Relaxed structures from a DFT study of the reaction H(g) + Cl* → HCl(g) (abstraction by a radical) at a surface Si atom on Cl-covered Si(001)-2×1, strained by −1.5% in its plane

They can include metastable forms and reference structures, such as a clean host or a free molecule. Learned potentials proposed many of the starting structures, and made any amorphous part.

A slab (Cl16H32Si112), relaxed in r2SCAN+rVV10 with the first 64 atoms held:
160
Lattice="15.1441 0 0 0 15.1441 0 0 0 25" pbc="T T F"
H 1.893 0.771 6
H 5.679 0.771 6
H 9.465 0.771 6
H 13.251 0.771 6
H 1.893 3.015 6
H 5.679 3.015 6
H 9.465 3.015 6
H 13.251 3.015 6
H 1.893 4.557 6
H 5.679 4.557 6
H 9.465 4.557 6
H 13.251 4.557 6
H 1.893 6.801 6
H 5.679 6.801 6
H 9.465 6.801 6
H 13.251 6.801 6
H 1.893 8.343 6
H 5.679 8.343 6
H 9.465 8.343 6
H 13.251 8.343 6
H 1.893 10.587 6
H 5.679 10.587 6
H 9.465 10.587 6
H 13.251 10.587 6
H 1.893 12.129 6
H 5.679 12.129 6
H 9.465 12.129 6
H 13.251 12.129 6
H 1.893 14.373 6
H 5.679 14.373 6
H 9.465 14.373 6
H 13.251 14.373 6
Si 1.893 1.893 6.98
Si 5.679 1.893 6.98
Si 9.465 1.893 6.98
Si 13.251 1.893 6.98
Si 1.893 5.679 6.98
Si 5.679 5.679 6.98
Si 9.465 5.679 6.98
Si 13.251 5.679 6.98
Si 1.893 9.465 6.98
Si 5.679 9.465 6.98
Si 9.465 9.465 6.98
Si 13.251 9.465 6.98
Si 1.893 13.251 6.98
Si 5.679 13.251 6.98
Si 9.465 13.251 6.98
Si 13.251 13.251 6.98
Si 0 1.893 8.354
Si 3.786 1.893 8.354
Si 7.572 1.893 8.354
Si 11.358 1.893 8.354
Si 0 5.679 8.354
Si 3.786 5.679 8.354
Si 7.572 5.679 8.354
Si 11.358 5.679 8.354
Si 0 9.465 8.354
Si 3.786 9.465 8.354
Si 7.572 9.465 8.354
Si 11.358 9.465 8.354
Si 0 13.251 8.354
Si 3.786 13.251 8.354
Si 7.572 13.251 8.354
Si 11.358 13.251 8.354
Si 3.815 0 9.726
Si 7.543 0 9.726
Si 11.388 0 9.726
Si 15.115 0 9.726
Si 3.816 3.786 9.726
Si 7.543 3.786 9.726
Si 11.387 3.786 9.726
Si 15.115 3.786 9.726
Si 3.815 7.572 9.726
Si 7.543 7.572 9.726
Si 11.388 7.572 9.726
Si 15.115 7.572 9.726
Si 3.816 11.358 9.726
Si 7.543 11.358 9.726
Si 11.388 11.358 9.726
Si 15.115 11.358 9.726
Si 1.893 0 11.027
Si 9.465 0 11.027
Si 1.893 3.787 11.027
Si 9.465 3.786 11.028
Si 1.893 7.572 11.027
Si 9.465 7.572 11.027
Si 1.893 11.359 11.028
Si 9.465 11.358 11.027
Si 5.679 0 11.17
Si 13.251 0 11.169
Si 5.679 3.786 11.169
Si 13.251 3.786 11.169
Si 5.679 7.572 11.17
Si 13.251 7.572 11.169
Si 5.679 11.358 11.17
Si 13.251 11.358 11.169
Si 1.893 1.893 12.368
Si 9.465 1.893 12.369
Si 1.893 5.68 12.369
Si 9.465 5.679 12.369
Si 1.893 9.465 12.369
Si 9.465 9.465 12.368
Si 1.893 13.252 12.369
Si 9.465 13.251 12.369
Si 5.679 1.893 12.577
Si 13.251 1.893 12.577
Si 5.679 5.679 12.577
Si 13.251 5.679 12.577
Si 5.679 9.465 12.577
Si 13.251 9.465 12.577
Si 5.679 13.251 12.577
Si 13.251 13.251 12.577
Si 0.082 1.893 13.853
Si 3.704 1.893 13.853
Si 7.653 1.893 13.853
Si 11.276 1.893 13.854
Si 0.081 5.679 13.853
Si 3.704 5.679 13.854
Si 7.654 5.679 13.853
Si 11.276 5.679 13.854
Si 0.081 9.465 13.853
Si 3.704 9.465 13.853
Si 7.653 9.465 13.853
Si 11.276 9.465 13.853
Si 0.082 13.251 13.853
Si 3.704 13.251 13.854
Si 7.654 13.251 13.853
Si 11.276 13.251 13.853
Si 0.689 0 15.087
Si 3.097 0 15.088
Si 8.261 0 15.087
Si 10.669 0 15.088
Si 0.688 3.786 15.087
Si 3.096 3.786 15.087
Si 8.261 3.786 15.087
Si 10.668 3.786 15.087
Si 0.689 7.572 15.087
Si 3.096 7.572 15.087
Si 8.261 7.572 15.087
Si 10.669 7.572 15.088
Si 0.688 11.358 15.087
Si 3.097 11.358 15.088
Si 8.261 11.358 15.087
Si 10.669 11.358 15.087
Cl 3.806 0.002 17.018
Cl 7.552 -0.001 17.018
Cl 11.379 0 17.018
Cl 15.124 0 17.018
Cl 3.805 3.786 17.018
Cl 7.551 3.786 17.017
Cl 11.376 3.787 17.018
Cl 15.122 3.785 17.017
Cl 3.806 7.574 17.018
Cl 7.551 7.571 17.018
Cl 11.378 7.573 17.018
Cl 15.123 7.572 17.017
Cl 3.805 11.359 17.018
Cl 7.552 11.357 17.017
Cl 11.378 11.358 17.018
Cl 15.123 11.358 17.018

A slab (Cl15H32Si112, net moment 1 μB), relaxed in r2SCAN+rVV10 with the first 64 atoms held:
159
Lattice="15.1441 0 0 0 15.1441 0 0 0 25" pbc="T T F"
H 1.893 0.771 6
H 5.679 0.771 6
H 9.465 0.771 6
H 13.251 0.771 6
H 1.893 3.015 6
H 5.679 3.015 6
H 9.465 3.015 6
H 13.251 3.015 6
H 1.893 4.557 6
H 5.679 4.557 6
H 9.465 4.557 6
H 13.251 4.557 6
H 1.893 6.801 6
H 5.679 6.801 6
H 9.465 6.801 6
H 13.251 6.801 6
H 1.893 8.343 6
H 5.679 8.343 6
H 9.465 8.343 6
H 13.251 8.343 6
H 1.893 10.587 6
H 5.679 10.587 6
H 9.465 10.587 6
H 13.251 10.587 6
H 1.893 12.129 6
H 5.679 12.129 6
H 9.465 12.129 6
H 13.251 12.129 6
H 1.893 14.373 6
H 5.679 14.373 6
H 9.465 14.373 6
H 13.251 14.373 6
Si 1.893 1.893 6.98
Si 5.679 1.893 6.98
Si 9.465 1.893 6.98
Si 13.251 1.893 6.98
Si 1.893 5.679 6.98
Si 5.679 5.679 6.98
Si 9.465 5.679 6.98
Si 13.251 5.679 6.98
Si 1.893 9.465 6.98
Si 5.679 9.465 6.98
Si 9.465 9.465 6.98
Si 13.251 9.465 6.98
Si 1.893 13.251 6.98
Si 5.679 13.251 6.98
Si 9.465 13.251 6.98
Si 13.251 13.251 6.98
Si 0 1.893 8.354
Si 3.786 1.893 8.354
Si 7.572 1.893 8.354
Si 11.358 1.893 8.354
Si 0 5.679 8.354
Si 3.786 5.679 8.354
Si 7.572 5.679 8.354
Si 11.358 5.679 8.354
Si 0 9.465 8.354
Si 3.786 9.465 8.354
Si 7.572 9.465 8.354
Si 11.358 9.465 8.354
Si 0 13.251 8.354
Si 3.786 13.251 8.354
Si 7.572 13.251 8.354
Si 11.358 13.251 8.354
Si 3.815 0 9.726
Si 7.543 0 9.726
Si 11.385 0 9.727
Si 15.114 0 9.726
Si 3.815 3.786 9.726
Si 7.544 3.785 9.725
Si 11.39 3.786 9.726
Si 15.114 3.786 9.726
Si 3.814 7.572 9.725
Si 7.544 7.572 9.725
Si 11.387 7.572 9.726
Si 15.113 7.572 9.726
Si 3.815 11.358 9.726
Si 7.544 11.359 9.725
Si 11.39 11.358 9.726
Si 15.114 11.358 9.726
Si 1.892 0 11.027
Si 9.463 0 11.031
Si 1.892 3.786 11.027
Si 9.467 3.783 11.025
Si 1.892 7.572 11.026
Si 9.465 7.572 11.028
Si 1.892 11.358 11.027
Si 9.467 11.362 11.025
Si 5.679 0 11.17
Si 13.25 0 11.169
Si 5.681 3.784 11.167
Si 13.252 3.788 11.172
Si 5.679 7.572 11.166
Si 13.25 7.572 11.171
Si 5.681 11.361 11.168
Si 13.252 11.356 11.172
Si 1.892 1.893 12.368
Si 9.462 1.894 12.372
Si 1.89 5.679 12.368
Si 9.467 5.678 12.366
Si 1.89 9.465 12.367
Si 9.467 9.467 12.366
Si 1.892 13.251 12.368
Si 9.462 13.251 12.372
Si 5.679 1.893 12.578
Si 13.25 1.893 12.577
Si 5.679 5.678 12.571
Si 13.251 5.682 12.583
Si 5.679 9.466 12.571
Si 13.251 9.462 12.583
Si 5.679 13.252 12.578
Si 13.25 13.251 12.577
Si 3.706 5.676 13.845
Si 7.651 5.68 13.848
Si 3.706 9.469 13.845
Si 7.651 9.464 13.848
Si 0.081 1.893 13.854
Si 3.703 1.893 13.852
Si 7.651 1.893 13.86
Si 11.275 1.893 13.854
Si 0.084 5.683 13.86
Si 11.272 5.68 13.856
Si 0.084 9.461 13.86
Si 11.273 9.465 13.856
Si 0.08 13.251 13.854
Si 3.704 13.252 13.852
Si 7.651 13.251 13.86
Si 11.275 13.251 13.854
Si 0.689 0 15.087
Si 3.096 0 15.087
Si 8.262 0 15.091
Si 10.67 0 15.088
Si 0.689 3.786 15.087
Si 3.097 3.786 15.085
Si 8.259 3.792 15.084
Si 10.667 3.785 15.087
Si 0.707 7.572 15.097
Si 3.118 7.572 15.077
Si 8.268 7.572 15.054
Si 10.66 7.572 15.092
Si 0.689 11.358 15.087
Si 3.096 11.358 15.085
Si 8.259 11.352 15.084
Si 10.667 11.359 15.087
Cl 3.807 0 17.017
Cl 7.556 -0.001 17.024
Cl 11.38 0.001 17.018
Cl 15.125 -0.001 17.019
Cl 3.805 3.788 17.017
Cl 7.552 3.847 17.018
Cl 11.373 3.785 17.019
Cl 15.125 3.784 17.018
Cl 0.019 7.571 17.036
Cl 3.892 7.572 16.987
Cl 11.421 7.573 17.006
Cl 7.552 11.296 17.018
Cl 3.804 11.358 17.017
Cl 11.373 11.36 17.019
Cl 15.125 11.359 17.018
